Relaxed surfaces of CdZn7P16 (C2)

Miller indices refer to the conventional cell with roughly a = 7.2 Å, b = 7.2 Å, c = 37.2 Å, beta = 90.1°. A slab's termination, or an adsorbate's site, needn't be the most stable one. Unless it was free, the lattice is the bulk crystal's, which may come from another functional.

A (001) slab (2 Cd, 32 P and 14 Zn atoms), relaxed in r2SCAN+rVV10:
48
Lattice="5.065 0 0 0.0016 5.065 0 0 0 49.6925" pbc="T T F"
P 1.066 1.444 7.157
Zn 4.478 3.042 7.586
P 2.454 2.43 8.51
P 0.1 5.054 8.554
P 1.639 4.096 9.751
Zn 3.335 0.715 9.897
Zn 0.704 3.351 11.763
P 4.083 1.658 11.906
P 4.985 0.083 13.101
P 2.452 2.525 13.137
P 1.549 0.95 14.332
Zn 3.237 4.323 14.475
Zn 0.792 1.879 16.341
P 4.166 3.566 16.486
P 5.032 0.13 17.716
P 2.59 2.663 17.679
P 3.456 1.032 18.909
Zn 1.766 4.411 19.055
Zn 4.379 1.786 20.924
P 1.011 3.488 21.07
P 2.632 2.606 22.296
P 0.077 5.044 22.261
P 3.617 4.093 23.496
Cd 1.839 0.804 23.927
Cd 4.262 3.226 25.766
P 0.973 1.45 26.197
P 2.46 2.434 27.396
P 0.023 4.989 27.431
P 1.578 4.055 28.623
Zn 3.28 0.686 28.768
Zn 0.656 3.301 30.638
P 4.034 1.609 30.783
P 4.935 0.033 31.977
P 2.403 2.476 32.013
P 1.5 0.9 33.207
Zn 3.188 4.274 33.351
Zn 0.742 1.829 35.217
P 4.116 3.516 35.361
P 4.982 0.08 36.591
P 2.541 2.613 36.555
P 3.407 0.983 37.786
Zn 1.716 4.362 37.93
Zn 4.351 1.73 39.795
P 0.97 3.427 39.941
P 0.013 4.966 41.139
P 2.636 2.612 41.183
Zn 2.023 0.588 42.106
P 3.622 4 42.535

A (102) slab (8 Cd, 128 P and 56 Zn atoms), relaxed in r2SCAN+rVV10:
192
Lattice="7.1618 0 0 0 39.867 0 0 0 26.5118" pbc="T T F"
P 3.777 4.987 7.053
P 3.737 24.563 7.082
P 3.798 0.668 7.286
P 7.122 24.626 7.324
P 7.129 4.961 7.351
P 7.136 34.541 7.526
P 3.218 10.864 7.618
P 7.154 14.846 7.591
P 3.202 30.57 7.556
P 3.648 14.8 7.718
P 3.997 20.836 7.709
P 3.628 34.502 7.65
P 5.311 35.633 7.737
P 5.328 15.934 7.82
Zn 1.913 25.731 7.833
Zn 1.926 6.06 7.871
P 1.643 37.917 8.014
P 1.681 18.251 8.111
Cd 6.05 1.234 8.181
Zn 1.052 30.992 8.211
P 5.331 5.73 8.324
Zn 1.076 11.305 8.28
P 5.318 25.406 8.275
Cd 2.948 2.828 8.378
Zn 6.164 21.102 8.404
Zn 2.868 22.777 8.48
Zn 5.4 27.675 8.468
Zn 4.275 32.4 8.524
P 0.386 3.205 8.585
Zn 5.413 8.002 8.558
Zn 4.29 12.692 8.59
P 0.46 22.897 8.58
P 6.694 32.693 8.601
Zn 1.795 35.66 8.639
P 6.713 12.999 8.669
Zn 1.819 15.969 8.691
P 3.378 39.015 8.769
P 0.122 28.915 9.028
P 3.574 29.01 8.995
P 7.125 38.873 9.021
P 0.136 9.235 9.107
P 3.579 9.315 9.074
P 3.391 19.247 9.053
P 1.878 27.636 9.142
Zn 5.211 37.538 9.137
P 1.88 7.943 9.213
P 7.151 19.104 9.203
Zn 5.235 17.773 9.293
Zn 5.325 24.833 10.6
P 0.002 3.657 10.676
Zn 5.336 5.131 10.672
P 7.15 23.348 10.668
P 3.479 23.361 10.74
P 3.594 33.127 10.733
P 0.078 33.159 10.711
P 1.819 34.46 10.739
P 3.499 3.651 10.812
P 3.606 13.427 10.798
P 0.092 13.472 10.781
P 1.835 14.77 10.797
P 6.731 29.408 11.138
P 0.293 39.274 11.124
P 6.737 9.714 11.219
Zn 4.347 29.558 11.198
Cd 2.811 39.647 11.231
Zn 4.352 9.861 11.274
P 0.419 19.549 11.29
Zn 2.798 19.703 11.325
Zn 1.86 26.608 11.291
Zn 1.866 6.912 11.36
P 5.27 36.545 11.393
P 5.283 16.829 11.519
P 1.74 24.305 11.62
P 1.742 4.605 11.654
Zn 5.412 34.225 11.784
Cd 6.411 1.548 11.913
Zn 5.419 14.512 11.87
Zn 6.39 21.468 11.903
Zn 0.761 31.258 11.939
Zn 0.764 11.567 12.012
P 3.147 11.708 12.05
P 4.005 21.603 11.967
P 3.145 31.404 11.98
P 3.889 1.902 12.064
P 0.028 27.662 12.346
P 7.039 37.454 12.269
P 0.035 7.963 12.421
P 7.037 17.733 12.433
P 5.432 26.311 12.423
P 3.694 27.615 12.387
P 3.507 37.463 12.384
P 5.439 6.607 12.498
P 3.701 7.915 12.459
P 3.521 17.765 12.485
Zn 1.694 35.942 12.548
Zn 1.71 16.238 12.609
Zn 1.71 23.629 13.903
Zn 1.694 3.925 13.964
P 3.521 22.103 14.027
P 5.439 33.26 14.014
P 3.507 2.404 14.128
P 3.694 12.252 14.125
P 5.432 13.557 14.089
P 7.037 22.134 14.079
P 0.035 31.904 14.091
P 3.701 31.952 14.053
P 7.039 2.413 14.243
P 0.028 12.205 14.166
P 3.889 37.965 14.448
P 3.145 8.463 14.532
P 4.005 18.264 14.544
P 3.147 28.159 14.462
Zn 0.764 28.3 14.5
Zn 0.761 8.609 14.573
Zn 6.39 18.399 14.609
Zn 5.419 25.356 14.642
Cd 6.411 38.319 14.599
Zn 5.412 5.642 14.728
P 1.74 15.562 14.892
P 1.742 35.262 14.858
P 5.283 23.038 14.993
P 5.27 3.322 15.119
Zn 1.86 13.259 15.221
Zn 2.798 20.165 15.186
P 0.419 20.318 15.221
Zn 4.352 30.006 15.238
Zn 1.866 32.955 15.151
Cd 2.811 0.22 15.28
Zn 4.347 10.309 15.314
P 6.737 30.153 15.293
P 0.293 0.593 15.388
P 6.731 10.459 15.374
P 1.835 25.097 15.715
P 0.092 26.395 15.731
P 3.606 26.44 15.714
P 3.499 36.216 15.7
P 1.819 5.407 15.772
P 0.078 6.708 15.801
P 3.594 6.74 15.779
P 3.479 16.506 15.772
P 7.15 16.519 15.844
Zn 5.336 34.736 15.84
P 0.002 36.211 15.836
Zn 5.325 15.034 15.912
Zn 5.235 22.094 17.219
P 7.151 20.763 17.309
P 1.88 31.924 17.299
Zn 5.211 2.33 17.375
P 1.878 12.231 17.37
P 0.136 30.633 17.405
P 3.579 30.552 17.437
P 7.125 0.994 17.491
P 3.574 10.857 17.517
P 0.122 10.952 17.484
P 3.391 20.62 17.459
P 3.378 0.853 17.743
Zn 1.819 23.898 17.821
P 6.713 26.868 17.842
Zn 1.795 4.207 17.873
P 6.694 7.175 17.911
P 0.46 16.97 17.932
Zn 4.29 27.175 17.922
P 0.386 36.662 17.927
Zn 4.275 7.467 17.988
Zn 5.4 12.192 18.044
Zn 2.868 17.09 18.032
Zn 5.413 31.865 17.954
Zn 6.164 18.765 18.108
Cd 2.948 37.039 18.134
P 5.318 14.461 18.237
Zn 1.076 28.562 18.231
P 5.331 34.137 18.187
Zn 1.052 8.875 18.301
Cd 6.05 38.634 18.331
P 1.681 21.616 18.401
P 1.643 1.95 18.498
Zn 1.926 33.807 18.641
Zn 1.913 14.136 18.679
P 5.328 23.933 18.692
P 5.311 4.234 18.775
P 3.997 19.031 18.803
P 3.648 25.067 18.794
P 3.628 5.365 18.861
P 7.154 25.021 18.921
P 3.218 29.003 18.894
P 7.136 5.326 18.985
P 3.202 9.297 18.956
P 7.122 15.241 19.188
P 7.129 34.906 19.161
P 3.798 39.199 19.226
P 3.737 15.304 19.43
P 3.777 34.88 19.459

A (102) slab (8 Cd, 128 P and 56 Zn atoms), relaxed in r2SCAN+rVV10:
192
Lattice="7.1618 0 0 0 39.867 0 0 0 26.5118" pbc="T T F"
P 3.749 5.013 7.035
P 3.689 24.61 7.087
P 3.8 0.657 7.336
P 7.102 4.97 7.306
P 7.086 24.633 7.284
P 7.138 34.536 7.535
P 3.215 10.876 7.616
P 0.003 14.842 7.587
P 3.195 30.577 7.572
P 3.66 14.807 7.721
P 3.634 34.503 7.663
Zn 1.894 6.086 7.829
P 5.344 15.937 7.819
P 4.013 20.851 7.809
Zn 1.863 25.78 7.797
P 5.317 35.634 7.751
P 1.653 37.909 8.048
P 1.695 18.242 8.125
Cd 6.063 1.236 8.193
Zn 1.045 30.998 8.22
Cd 2.966 2.86 8.335
P 5.317 5.744 8.303
Zn 1.072 11.309 8.276
P 5.3 25.421 8.266
Zn 6.2 21.103 8.428
P 0.395 3.225 8.544
Zn 5.411 8.01 8.532
Zn 2.871 22.804 8.451
Zn 5.396 27.684 8.468
Zn 4.276 32.401 8.537
Zn 4.296 12.698 8.587
P 0.467 22.925 8.556
P 6.692 32.694 8.616
Zn 1.794 35.646 8.65
P 6.715 13.002 8.67
Zn 1.824 15.962 8.694
P 3.39 38.997 8.809
P 0.109 28.934 9.043
P 3.568 29.012 9.006
P 7.131 38.87 9.037
P 0.13 9.244 9.098
P 3.578 9.319 9.063
P 3.41 19.215 9.082
P 1.858 27.65 9.144
P 1.872 7.95 9.194
P 0.006 19.099 9.212
Zn 5.217 37.528 9.162
Zn 5.251 17.763 9.306
P 0.011 3.661 10.64
Zn 5.339 5.138 10.64
P 7.16 23.36 10.649
Zn 5.332 24.846 10.585
P 3.487 23.368 10.721
P 3.592 33.128 10.747
P 0.074 33.162 10.727
P 3.504 3.655 10.789
P 3.606 13.427 10.797
P 0.09 13.474 10.781
P 1.836 14.77 10.802
P 1.816 34.462 10.756
P 0.296 39.274 11.143
P 6.73 9.717 11.21
P 6.72 29.417 11.154
Zn 4.338 29.563 11.209
Zn 1.863 6.916 11.336
Zn 4.346 9.861 11.264
P 0.427 19.546 11.302
Zn 2.805 19.695 11.342
Zn 1.854 26.617 11.286
Cd 2.814 39.643 11.258
P 5.272 36.54 11.411
P 5.291 16.826 11.533
P 1.746 4.609 11.63
P 1.748 24.314 11.608
Zn 5.409 34.222 11.805
Cd 6.421 1.563 11.894
Zn 5.418 14.508 11.875
Zn 6.403 21.477 11.885
P 4.016 21.61 11.948
P 3.9 1.911 12.042
Zn 0.759 11.567 12.008
P 3.143 11.707 12.046
Zn 0.756 31.262 11.956
P 3.14 31.407 11.996
P 7.043 37.452 12.284
P 3.697 7.912 12.443
P 0.032 7.961 12.403
P 7.045 17.731 12.448
P 5.428 26.313 12.42
P 3.688 27.617 12.39
P 0.024 27.665 12.35
P 3.51 37.459 12.405
P 5.436 6.604 12.478
P 3.53 17.76 12.503
Zn 1.718 16.233 12.621
Zn 1.698 35.938 12.57
Zn 1.698 3.929 13.942
Zn 1.718 23.634 13.891
P 3.53 22.107 14.009
P 5.436 33.263 14.034
P 3.51 2.408 14.107
P 3.688 12.25 14.122
P 5.428 13.554 14.092
P 7.045 22.136 14.064
P 0.032 31.906 14.109
P 3.697 31.955 14.069
P 7.043 2.415 14.228
P 0.024 12.202 14.162
P 3.14 8.46 14.516
P 3.143 28.16 14.465
Zn 0.759 28.3 14.504
P 3.9 37.956 14.469
Zn 0.756 8.605 14.556
P 4.016 18.258 14.564
Zn 6.403 18.39 14.626
Zn 5.418 25.359 14.636
Cd 6.421 38.304 14.618
Zn 5.409 5.645 14.707
P 1.748 15.553 14.904
P 1.746 35.258 14.882
P 5.291 23.041 14.979
P 5.272 3.327 15.1
Zn 1.854 13.25 15.226
Zn 2.805 20.173 15.169
P 0.427 20.321 15.21
Zn 4.346 30.006 15.247
Zn 1.863 32.951 15.175
Cd 2.814 0.224 15.254
Zn 4.338 10.304 15.303
P 6.73 30.151 15.302
P 0.296 0.593 15.368
P 6.72 10.45 15.358
P 1.836 25.097 15.71
P 0.09 26.393 15.731
P 3.606 26.44 15.714
P 3.504 36.212 15.723
P 1.816 5.406 15.756
P 0.074 6.705 15.785
P 3.592 6.739 15.765
P 3.487 16.499 15.79
Zn 5.332 15.021 15.927
P 7.16 16.507 15.863
Zn 5.339 34.729 15.872
P 0.011 36.206 15.872
Zn 5.251 22.104 17.206
Zn 5.217 2.339 17.35
P 0.006 20.768 17.299
P 1.872 31.917 17.318
P 1.858 12.217 17.367
P 3.41 20.652 17.43
P 3.578 30.548 17.449
P 0.13 30.623 17.414
P 7.131 0.997 17.474
P 0.109 10.933 17.469
P 3.568 10.855 17.506
P 3.39 0.87 17.703
Zn 1.824 23.905 17.818
P 6.715 26.865 17.842
Zn 1.794 4.221 17.862
P 6.692 7.173 17.896
Zn 4.296 27.169 17.924
Zn 4.276 7.466 17.974
Zn 5.396 12.183 18.044
P 0.467 16.942 17.956
Zn 5.411 31.857 17.979
P 0.395 36.642 17.967
Zn 2.871 17.063 18.061
Zn 6.2 18.764 18.083
P 5.3 14.446 18.246
Zn 1.072 28.558 18.235
P 5.317 34.123 18.209
Cd 2.966 37.007 18.176
Zn 1.045 8.869 18.292
Cd 6.063 38.631 18.319
P 1.695 21.625 18.387
P 1.653 1.958 18.463
Zn 1.863 14.087 18.715
P 4.013 19.016 18.703
P 5.344 23.93 18.692
Zn 1.894 33.781 18.683
P 5.317 4.233 18.761
P 3.634 5.364 18.849
P 3.66 25.06 18.791
P 3.195 9.29 18.94
P 0.003 25.025 18.924
P 3.215 28.991 18.895
P 7.138 5.331 18.976
P 7.086 15.234 19.228
P 7.102 34.897 19.206
P 3.8 39.21 19.176
P 3.689 15.257 19.425
P 3.749 34.854 19.476

A (10-2) slab (8 Cd, 128 P and 56 Zn atoms), relaxed in r2SCAN+rVV10:
192
Lattice="7.1618 0 0 0 39.8183 0 0 0 26.678" pbc="T T F"
P 3.378 11.872 7.131
P 3.418 31.552 7.208
P 3.77 5.924 7.295
P 0.009 11.794 7.401
P 0.033 31.486 7.456
P 0.015 1.386 7.611
P 0.015 21.565 7.635
P 3.567 1.449 7.664
P 3.174 15.579 7.725
P 3.952 25.546 7.667
P 3.521 21.611 7.758
P 3.163 35.271 7.83
P 1.878 0.365 7.94
Zn 5.209 10.704 7.872
P 1.842 20.477 7.858
Zn 5.242 30.385 7.965
Cd 5.984 5.139 8.082
P 5.488 18.153 8.151
P 5.482 37.831 8.222
P 1.818 11.014 8.338
Zn 6.098 25.117 8.328
Zn 1.013 15.308 8.438
P 1.839 30.706 8.401
Cd 2.897 3.844 8.459
Zn 1.73 8.739 8.499
Zn 4.285 13.639 8.541
Zn 0.996 35.005 8.527
P 6.695 13.535 8.641
Zn 2.877 23.717 8.634
Zn 1.759 28.435 8.589
Zn 4.291 33.333 8.613
P 0.355 3.255 8.674
Zn 5.348 20.44 8.728
P 0.456 23.413 8.713
P 6.699 33.214 8.713
Zn 5.348 0.311 8.765
P 3.553 7.373 8.894
P 7.008 7.476 8.981
P 5.245 8.747 9.103
P 3.782 17.15 9.092
P 3.583 27.101 9.115
P 7.035 27.194 9.147
P 0.02 17.306 9.241
P 3.774 36.852 9.179
Zn 1.936 18.634 9.332
P 5.28 28.475 9.265
P 0.021 37.01 9.325
Zn 1.934 38.349 9.41
Zn 1.829 11.588 10.666
P 0.005 13.07 10.724
Zn 1.837 31.276 10.729
P 7.081 2.798 10.789
P 3.555 2.862 10.848
P 3.68 13.047 10.794
P 5.332 21.637 10.836
P 7.074 22.937 10.822
P 3.56 22.979 10.84
P 0.012 32.762 10.799
P 5.327 1.519 10.879
P 3.682 32.747 10.871
P 0.305 7.005 11.093
Cd 2.823 6.633 11.263
Zn 5.279 9.785 11.282
P 6.751 16.856 11.328
Zn 2.816 26.549 11.315
P 0.43 26.697 11.256
Zn 4.371 16.699 11.365
Zn 5.302 29.498 11.416
P 6.748 36.561 11.412
Zn 4.369 36.406 11.451
P 1.887 19.58 11.558
P 1.883 39.285 11.636
P 5.419 12.091 11.661
P 5.423 31.802 11.749
Zn 1.736 1.795 11.939
Zn 1.747 21.897 11.913
Cd 6.414 4.93 12.039
P 3.163 14.806 12.024
Zn 0.776 14.941 11.962
Zn 0.775 34.642 12.033
P 4.018 24.7 12.09
Zn 6.402 24.843 12.052
P 3.161 34.508 12.098
P 3.898 4.553 12.151
P 7.114 8.735 12.333
P 3.462 8.82 12.452
P 1.706 10.096 12.472
P 3.648 18.64 12.522
P 0.131 18.674 12.468
P 7.134 28.44 12.469
P 3.468 28.488 12.512
P 1.729 29.793 12.547
P 0.126 38.382 12.547
Zn 5.457 20.169 12.647
P 3.649 38.353 12.598
Zn 5.457 0.074 12.719
Zn 5.457 12.755 13.959
Zn 5.457 32.478 14.031
P 0.126 14.265 14.131
P 3.649 14.294 14.08
P 1.729 22.854 14.131
P 1.706 2.733 14.206
P 3.462 4.009 14.226
P 3.468 24.159 14.166
P 7.134 24.207 14.209
P 0.131 33.973 14.21
P 3.648 34.007 14.156
P 7.114 4.094 14.345
P 3.898 8.276 14.527
Cd 6.414 7.899 14.639
Zn 0.775 18.005 14.645
P 3.161 18.139 14.58
Zn 6.402 27.804 14.626
P 4.018 27.947 14.588
Zn 1.736 11.034 14.739
Zn 0.776 37.706 14.716
P 3.163 37.841 14.654
Zn 1.747 30.75 14.765
P 5.423 20.845 14.929
P 5.419 0.738 15.017
P 1.883 13.362 15.042
P 1.887 33.067 15.12
Zn 4.369 16.24 15.227
P 6.748 16.086 15.266
Zn 5.302 23.149 15.262
P 6.751 35.791 15.35
Zn 4.371 35.948 15.313
Zn 5.279 3.044 15.396
Cd 2.823 6.196 15.415
P 0.43 25.95 15.422
Zn 2.816 26.098 15.363
P 0.305 5.824 15.585
P 3.555 9.967 15.83
P 5.327 11.31 15.799
P 3.682 19.9 15.807
P 3.56 29.668 15.838
P 5.332 31.009 15.842
P 7.081 10.031 15.889
P 0.012 19.885 15.879
Zn 1.837 21.371 15.949
P 7.074 29.71 15.856
P 3.68 39.6 15.884
Zn 1.829 1.241 16.012
P 0.005 39.577 15.954
Zn 1.934 14.297 17.268
Zn 1.936 34.013 17.346
P 0.021 15.637 17.353
P 5.28 24.172 17.413
P 0.02 35.341 17.437
P 3.774 15.795 17.499
P 7.035 25.453 17.531
P 5.245 4.082 17.575
P 3.583 25.546 17.563
P 3.782 35.497 17.586
P 7.008 5.353 17.697
P 3.553 5.456 17.784
Zn 5.348 12.518 17.913
Zn 5.348 32.207 17.95
P 0.355 9.574 18.004
P 6.699 19.433 17.965
Zn 2.877 28.93 18.044
P 0.456 29.234 17.965
P 6.695 39.112 18.037
Zn 4.291 19.314 18.065
Zn 1.759 24.212 18.089
Zn 4.285 39.008 18.137
Zn 1.73 4.09 18.179
Cd 2.897 8.985 18.219
Zn 0.996 17.642 18.151
Zn 1.013 37.339 18.24
P 1.818 1.815 18.34
P 1.839 21.941 18.277
Zn 6.098 27.53 18.35
P 5.482 14.816 18.456
P 5.488 34.494 18.527
Cd 5.984 7.689 18.596
P 1.878 12.463 18.738
Zn 5.242 22.262 18.713
Zn 5.209 2.125 18.806
P 3.163 17.376 18.848
P 1.842 32.17 18.82
P 3.521 31.036 18.92
P 3.567 11.38 19.014
P 3.952 27.101 19.011
P 0.015 31.082 19.043
P 3.174 37.068 18.953
P 0.015 11.443 19.067
P 0.033 21.161 19.222
P 0.009 1.035 19.277
P 3.77 6.904 19.383
P 3.378 0.957 19.547
P 3.418 21.095 19.47

A (10-2) slab (8 Cd, 128 P and 56 Zn atoms), relaxed in r2SCAN+rVV10:
192
Lattice="7.1618 0 0 0 39.8183 0 0 0 26.678" pbc="T T F"
P 3.43 11.831 7.126
P 3.468 31.511 7.207
P 3.771 5.922 7.299
P 0.05 11.793 7.346
P 0.071 31.485 7.406
P 0.005 1.401 7.609
P 0.005 21.57 7.636
P 3.555 1.452 7.666
P 3.954 25.537 7.681
Zn 5.261 10.655 7.823
P 3.15 15.573 7.813
P 3.508 21.607 7.765
P 1.826 20.475 7.866
Zn 5.293 30.34 7.92
P 3.146 35.268 7.924
P 1.864 0.375 7.951
Cd 5.984 5.138 8.086
P 5.47 18.166 8.172
P 5.467 37.85 8.238
P 1.84 11.002 8.319
Zn 6.101 25.112 8.336
P 1.858 30.696 8.384
Cd 2.893 3.847 8.466
Zn 1.738 8.734 8.49
Zn 4.28 13.625 8.505
Zn 0.972 15.313 8.462
Zn 0.959 35.013 8.547
P 6.686 13.506 8.611
Zn 2.869 23.711 8.642
Zn 1.761 28.432 8.58
Zn 4.288 33.318 8.575
P 0.352 3.259 8.685
Zn 5.344 20.45 8.738
P 0.452 23.41 8.722
P 6.693 33.192 8.68
Zn 5.344 0.329 8.768
P 3.564 7.371 8.896
P 7.029 7.455 8.986
P 5.273 8.732 9.095
P 3.757 17.183 9.124
P 3.588 27.102 9.117
P 7.049 27.176 9.151
P 3.752 36.893 9.209
P 0 17.315 9.257
P 5.301 28.462 9.256
P 0.004 37.024 9.334
Zn 1.92 18.646 9.351
Zn 1.918 38.369 9.424
Zn 1.826 11.578 10.64
P 7.158 13.058 10.7
Zn 1.831 31.268 10.704
P 7.083 2.796 10.798
P 3.674 13.045 10.77
P 7.076 22.934 10.832
P 3.675 32.746 10.845
P 0.002 32.755 10.772
P 5.327 1.519 10.89
P 3.557 2.864 10.855
P 5.331 21.637 10.85
P 3.561 22.979 10.85
P 0.321 6.997 11.1
Cd 2.838 6.632 11.266
Zn 5.29 9.778 11.264
P 6.74 16.862 11.345
Zn 2.826 26.547 11.319
P 0.443 26.689 11.262
Zn 4.361 16.708 11.384
Zn 5.311 29.493 11.4
P 6.739 36.569 11.423
Zn 4.361 36.419 11.467
P 5.411 12.083 11.643
P 1.876 19.581 11.579
P 5.415 31.797 11.727
P 1.873 39.289 11.654
Zn 0.762 14.933 11.939
Zn 1.748 21.899 11.927
Zn 1.739 1.799 11.952
Cd 6.423 4.927 12.05
P 3.151 14.799 12.002
Zn 0.763 34.638 12.008
P 4.026 24.699 12.098
Zn 6.41 24.84 12.06
P 3.15 34.504 12.073
P 3.908 4.551 12.159
P 7.124 8.736 12.325
P 3.475 8.823 12.445
P 1.717 10.097 12.46
P 3.636 18.643 12.545
P 0.121 18.675 12.493
P 7.141 28.44 12.461
P 3.477 28.49 12.504
P 1.737 29.793 12.534
P 0.116 38.386 12.567
P 3.639 38.359 12.62
Zn 5.448 0.079 12.736
Zn 5.448 20.171 12.668
Zn 5.448 12.749 13.942
Zn 5.448 32.476 14.01
P 0.116 14.261 14.111
P 3.639 14.288 14.058
P 1.737 22.854 14.144
P 3.636 34.004 14.132
P 1.717 2.731 14.218
P 3.475 4.006 14.233
P 3.477 24.157 14.174
P 7.141 24.207 14.217
P 0.121 33.972 14.185
P 7.124 4.092 14.353
P 3.908 8.277 14.519
Cd 6.423 7.901 14.628
P 3.15 18.143 14.605
Zn 6.41 27.807 14.618
P 4.026 27.948 14.58
Zn 1.739 11.03 14.726
Zn 0.763 18.009 14.67
Zn 0.762 37.714 14.739
P 3.151 37.848 14.676
Zn 1.748 30.748 14.751
P 5.411 0.745 15.035
P 1.873 13.358 15.024
P 5.415 20.85 14.951
P 1.876 33.066 15.099
Zn 4.361 16.228 15.211
P 6.739 16.077 15.255
Zn 5.311 23.154 15.278
P 6.74 35.785 15.333
Zn 4.361 35.939 15.294
Zn 5.29 3.05 15.414
Cd 2.838 6.197 15.412
P 0.443 25.958 15.416
Zn 2.826 26.1 15.359
P 0.321 5.832 15.578
P 3.557 9.965 15.823
P 5.327 11.31 15.788
P 3.675 19.901 15.833
P 3.561 29.667 15.828
P 7.076 29.713 15.846
P 5.331 31.01 15.828
P 7.083 10.033 15.88
P 0.002 19.892 15.906
P 3.674 39.602 15.908
Zn 1.826 1.25 16.038
Zn 1.831 21.379 15.974
P 7.158 39.589 15.978
Zn 1.918 14.278 17.254
P 0.004 15.623 17.344
Zn 1.92 34.001 17.327
P 5.301 24.185 17.422
P 0 35.332 17.421
P 3.752 15.754 17.469
P 7.049 25.471 17.527
P 5.273 4.097 17.583
P 3.588 25.545 17.561
P 3.757 35.464 17.554
P 7.029 5.374 17.692
P 3.564 5.457 17.782
Zn 5.344 12.5 17.91
Zn 5.344 32.197 17.94
P 0.352 9.57 17.993
P 6.693 19.455 17.998
Zn 2.869 28.936 18.036
P 0.452 29.237 17.956
Zn 0.959 17.634 18.131
Zn 4.288 19.329 18.103
Zn 1.761 24.215 18.098
P 6.686 39.141 18.067
Zn 1.738 4.095 18.188
Cd 2.893 8.982 18.212
Zn 0.972 37.334 18.215
Zn 4.28 39.022 18.173
P 1.858 21.951 18.294
Zn 6.101 27.535 18.342
P 1.84 1.827 18.359
P 5.467 14.797 18.44
P 5.47 34.481 18.506
Cd 5.984 7.691 18.592
P 1.864 12.454 18.727
P 3.146 17.379 18.754
Zn 5.293 22.307 18.758
P 1.826 32.172 18.812
Zn 5.261 2.173 18.855
P 3.508 31.04 18.913
P 3.15 37.074 18.864
P 3.555 11.376 19.012
P 3.954 27.11 18.997
P 0.005 31.077 19.042
P 0.005 11.428 19.069
P 0.05 1.036 19.331
P 0.071 21.162 19.272
P 3.771 6.907 19.379
P 3.468 21.136 19.471
P 3.43 0.997 19.552

A (001) slab (4 Cd, 64 P and 28 Zn atoms), relaxed in r2SCAN+rVV10 with the first 50 atoms held:
96
Lattice="5.065 0 0 0.0016 5.065 0 0 0 86.8929" pbc="T T F"
Zn 1.867 0.801 23.926
Zn 4.313 3.246 25.79
P 0.937 1.559 25.935
P 2.515 2.462 27.127
P 0.072 4.994 27.165
P 1.648 4.091 28.358
Zn 3.337 0.713 28.502
Zn 0.718 3.333 30.366
P 4.096 1.643 30.511
P 4.998 0.066 31.704
P 2.466 2.509 31.742
P 1.563 0.932 32.934
Zn 3.251 4.307 33.079
Zn 0.805 1.862 34.943
P 4.18 3.548 35.088
P 5.046 0.113 36.317
P 2.603 2.646 36.281
P 3.47 1.015 37.51
Zn 1.779 4.394 37.656
Zn 4.393 1.77 39.525
P 1.024 3.471 39.671
P 2.646 2.59 40.897
P 0.09 5.028 40.861
P 3.63 4.077 42.096
Cd 1.852 0.788 42.526
Cd 4.278 3.213 44.367
P 0.988 1.436 44.797
P 2.476 2.42 45.996
P 0.039 4.976 46.031
P 1.595 4.042 47.222
Zn 3.296 0.673 47.368
Zn 0.672 3.287 49.236
P 4.051 1.596 49.382
P 4.952 0.019 50.576
P 2.42 2.463 50.612
P 1.517 0.886 51.805
Zn 3.204 4.26 51.95
Zn 0.758 1.816 53.814
P 4.134 3.502 53.959
P 4.999 0.067 55.189
P 2.556 2.6 55.151
P 3.423 0.97 56.382
Zn 1.734 4.348 56.526
Zn 4.353 1.728 58.391
P 0.975 3.418 58.535
P 0.072 4.995 59.728
P 2.604 2.551 59.766
P 3.507 4.128 60.958
Zn 1.819 0.753 61.103
Zn 4.265 3.198 62.967
P 1.221 1.333 7.424
Cd 4.478 3.066 7.572
P 0.124 0.043 8.836
P 2.447 2.425 8.829
P 1.625 4.098 10.039
Zn 3.341 0.716 10.19
Zn 0.707 3.348 12.056
P 4.09 1.65 12.202
P 4.99 0.076 13.399
P 2.457 2.518 13.429
P 1.556 0.944 14.626
Zn 3.242 4.315 14.77
Zn 0.798 1.871 16.636
P 4.173 3.557 16.78
P 5.039 0.122 18.011
P 2.597 2.654 17.973
P 3.463 1.025 19.204
Zn 1.774 4.403 19.348
Zn 4.397 1.779 21.213
P 1.02 3.469 21.357
P 2.649 2.602 22.589
P 0.118 5.045 22.55
P 3.554 4.177 23.781
P 0.889 1.512 63.112
P 2.464 2.416 64.304
P 0.021 4.949 64.343
P 1.597 4.046 65.536
Zn 3.286 0.668 65.68
Zn 0.663 3.292 67.545
P 4.041 1.602 67.689
P 4.943 0.026 68.882
P 2.411 2.469 68.92
P 1.508 0.894 70.113
Zn 3.195 4.267 70.257
Zn 0.751 1.825 72.123
P 4.122 3.51 72.266
P 4.989 0.075 73.494
P 2.548 2.609 73.464
P 3.415 0.975 74.691
Zn 1.718 4.36 74.837
Zn 4.349 1.724 76.703
P 0.968 3.441 76.854
P 2.641 2.619 78.064
P 5.023 4.941 78.057
Cd 1.999 0.588 79.321
P 3.733 3.844 79.469
